Relaxed surfaces of MgCdSi2P4 (I-4)

Miller indices refer to the conventional cell with roughly a = 5.7 Å, c = 10.4 Å. A slab's termination, or an adsorbate's site, needn't be the most stable one. Unless it was free, the lattice is the bulk crystal's, which may come from another functional.

A (110) slab (3 Cd, 3 Mg, 12 P and 6 Si atoms), relaxed in r2SCAN with the first 8 atoms held:
24
Lattice="6.562 0 0 -1.6074 6.3621 0 0 0 24.8178" pbc="T T F"
P -0.719 5.428 11.222
Cd 3.281 0 11.389
Si -0.804 3.181 11.389
P 3.601 2.548 11.556
P 0.335 2.506 13.213
Mg 0 0 13.405
Si 2.477 3.181 13.405
P 2.607 5.423 13.596
P 3.278 2.325 6.938
P -0.557 5.894 7.417
Cd 5.479 3.359 7.666
Si 3.078 0.402 7.813
P 2.827 5.638 9.147
Si 0.015 0.004 9.349
Mg 2.498 3.113 9.284
P 0.152 2.237 9.596
P 3.375 2.242 15.231
Si 1.675 6.358 15.447
Cd -0.768 3.091 15.508
P -0.483 5.665 15.622
Si 6.349 0.434 16.991
Mg 2.252 3.346 17.179
P 2.728 5.883 17.364
P 0.055 2.336 17.9

A (110) slab (6 Cd, 6 Mg, 24 P and 12 Si atoms), relaxed in r2SCAN:
48
Lattice="8.0637 0 0 0 10.3545 0 0 0 26.4756" pbc="T T F"
P 4.669 9.332 7.341
Cd 2.773 7.901 7.806
P 1.831 3.492 7.876
Si 6.497 8.239 8.199
P 6.319 6.056 8.65
P 2.008 1.453 8.908
Mg 3.918 4.687 9.048
Si 4.051 0.335 9.133
Mg 7.906 0.101 9.188
Si 0.33 4.877 9.193
P 5.857 1.66 9.251
P 1.961 6.416 9.53
P 3.879 9.236 10.954
Cd 6.028 7.718 11.069
Si 6.091 2.622 11.249
P 7.95 3.886 11.155
Si 2.051 7.91 11.23
Cd 2.034 2.448 11.272
P 4.231 3.865 11.411
P 0.176 9.155 11.381
P 2.186 6.476 12.964
P 6.24 1.33 13.121
Mg 4.042 0.073 13.213
Si 4.028 5.202 13.191
Si 0.003 0.024 13.284
Mg 8.054 5.25 13.262
P 5.856 6.507 13.354
P 1.846 1.299 13.512
P 3.856 3.978 15.095
P 7.864 9.042 15.064
Si 1.981 2.733 15.246
Cd 1.998 7.625 15.204
Si 6.004 7.799 15.227
P 4.145 9.063 15.321
Cd 6.068 2.541 15.406
P 0.153 4.059 15.521
P 2.071 1.239 16.946
P 6.239 6.837 17.225
Mg 4.189 5.278 17.287
Si 8.044 5.512 17.342
Si 3.701 10.054 17.282
Mg 0.113 9.864 17.428
P 2.024 6.63 17.568
P 5.777 0.879 17.825
Si 5.598 3.062 18.277
P 2.201 8.67 18.6
Cd 1.259 2.724 18.67
P 7.426 4.155 19.135

A (102) slab (6 Cd, 6 Mg, 24 P and 12 Si atoms), relaxed in r2SCAN with the first 16 atoms held:
48
Lattice="5.7019 0 0 0 15.4033 0 0 0 24.3029" pbc="T T F"
P 1.443 3.47 11.023
Mg 2.851 1.37 11.207
Si 2.851 5.22 11.207
P 1.679 7.146 11.233
Si 2.851 9.071 11.207
Cd 2.851 12.922 11.207
P 1.172 14.873 11.21
P 1.408 10.796 11.363
P 4.294 9.061 12.939
Cd 0 3.11 13.124
P 4.023 5.061 13.126
Mg 0 6.961 13.124
Si 0 10.811 13.124
P 4.53 12.737 13.15
Si 0 14.662 13.124
P 4.259 0.984 13.28
P 1.355 7.765 6.957
P 0.933 3.662 7.171
P 1.631 11.337 7.187
P 1.305 14.917 7.467
Cd 2.518 1.806 7.745
Mg 2.434 5.576 7.676
Si 2.425 9.368 7.822
Si 2.517 13.178 8.012
P 4.378 13.241 9.119
Si 0.071 3.498 9.18
Cd 0.042 7.305 9.203
Mg 0.048 11.136 9.215
P 4.522 1.582 9.301
P 4.048 9.289 9.33
Si 5.697 15.089 9.286
P 4.267 5.209 9.416
P 1.466 14.646 14.869
Si 2.843 4.788 15.044
P 1.2 10.646 15.016
Si 2.924 0.989 15.146
P 1.661 2.897 15.093
Cd 2.872 8.716 15.075
P 1.469 6.606 15.186
Mg 2.904 12.573 15.171
Si 5.36 6.69 16.373
Si 5.271 10.501 16.509
Mg 5.341 2.708 16.591
Cd 5.297 14.318 16.612
P 4.141 4.948 16.875
P 3.786 0.861 17.154
P 4.469 8.536 17.172
P 4.197 12.107 17.361

A (103) slab (8 Cd, 8 Mg, 32 P and 16 Si atoms), relaxed in r2SCAN with the first 26 atoms held:
64
Lattice="10.3963 0 0 3.1272 10.9667 0 0 0 26.1907" pbc="T T F"
P 4.573 0.196 10.97
P 6.137 5.679 10.97
Cd 7.776 3.712 11.225
Cd 9.34 9.195 11.225
P 10.078 4.801 11.601
P 11.641 10.284 11.601
Mg 1.015 2.675 11.963
Mg 2.578 8.159 11.963
P 3.417 3.455 12.184
P 4.98 8.938 12.184
Si 4.649 1.639 12.701
Si 6.213 7.122 12.701
P 6.783 2.249 13.095
P 8.347 7.733 13.095
Si 8.284 0.602 13.439
Si 9.847 6.086 13.439
P 10.279 1.534 13.923
P 11.842 7.017 13.923
Cd 3.086 5.049 14.177
Cd 4.649 10.533 14.177
P 3.823 0.655 14.554
P 5.387 6.139 14.554
Mg 6.72 4.013 14.915
Mg 8.284 9.496 14.915
P 9.122 4.792 15.137
P 10.686 10.276 15.137
P 8.006 10.164 7.56
P 12.022 10 7.848
P 10.738 4.359 8.043
Si 9.926 9.23 8.22
P 4.458 3.716 8.434
Si 8.58 4.071 8.428
Cd 3.525 8.321 8.486
P 6.343 8.957 8.605
Cd 2.173 2.698 8.656
Mg 5.414 1.458 8.917
Mg 7.234 6.513 8.911
P 7.942 2.077 9.144
P 9.547 7.423 9.329
Si 9.272 0.318 9.693
Si 11.001 5.768 9.742
P 1.079 0.838 10.028
P 2.727 6.437 10.113
Si 4.186 4.665 10.396
Si 5.765 10.174 10.467
Si 11.787 8.454 15.666
Si 10.337 2.908 15.75
P 2.109 3.598 16.119
P 3.531 9.114 16.112
Si 3.683 1.952 16.448
Si 4.996 7.456 16.378
P 7.065 8.226 16.739
P 5.741 2.779 16.99
Cd 8.478 6.159 17.149
Cd 7.643 0.882 17.211
P 10.632 7.734 17.538
Mg 0.866 0.223 17.554
Mg 2.033 5.701 17.569
P 9.734 2.188 17.743
Si 6.123 4.792 17.764
Si 7.745 9.879 17.939
P 4.437 6.189 18.117
P 3.289 0.659 18.282
P 9.863 9.624 18.563

A (101) slab (6 Cd, 6 Mg, 24 P and 12 Si atoms), relaxed in r2SCAN with the first 22 atoms held:
48
Lattice="6.562 0 0 -1.6074 10.2713 0 0 0 29.3641" pbc="T T F"
Mg 4.085 1.195 11.566
Mg 0 6.331 11.566
P 3.196 3.487 12.185
P -0.889 8.623 12.185
Cd 0.804 2.778 12.815
Cd 3.281 7.913 12.815
P -0.335 4.929 13.652
P 2.142 10.064 13.652
Si 4.085 4.36 14.064
Si 0 9.496 14.064
P 0.484 1.068 14.712
P 2.961 6.204 14.712
Si 4.888 0.807 15.312
Si 0.804 5.943 15.312
P 3.955 2.821 15.706
P -0.13 7.957 15.706
Mg 1.607 2.39 16.561
Mg 4.085 7.526 16.561
P 0.719 4.682 17.179
P 3.196 9.818 17.179
Cd 4.888 3.973 17.81
Cd 0.804 9.108 17.81
P 5.878 1.235 7.523
Cd 3.479 1.801 8.111
Cd 0.914 6.301 8.132
P 4.453 9.39 8.405
P 1.997 3.814 8.563
Si 2.34 8.357 8.973
Si -0.057 2.875 9.115
P 5.459 4.9 9.5
P 1.22 10.165 9.71
Si 3.291 4.761 10.265
Si -0.916 9.919 10.321
P 2.443 6.827 10.708
P -0.128 1.608 10.907
P 1.162 0.993 18.461
P 3.86 6.187 18.679
Si 5.665 0.462 19.052
Si 1.735 5.483 19.099
P 0.686 7.381 19.746
P 4.355 2.157 19.912
Si 2.034 1.859 20.288
Si 5.11 6.974 20.49
P 1.476 4.011 20.817
Mg 5.49 4.272 20.92
P 4.472 9.306 20.871
Mg 1.744 9.186 21.206
P 1.238 0.272 21.857
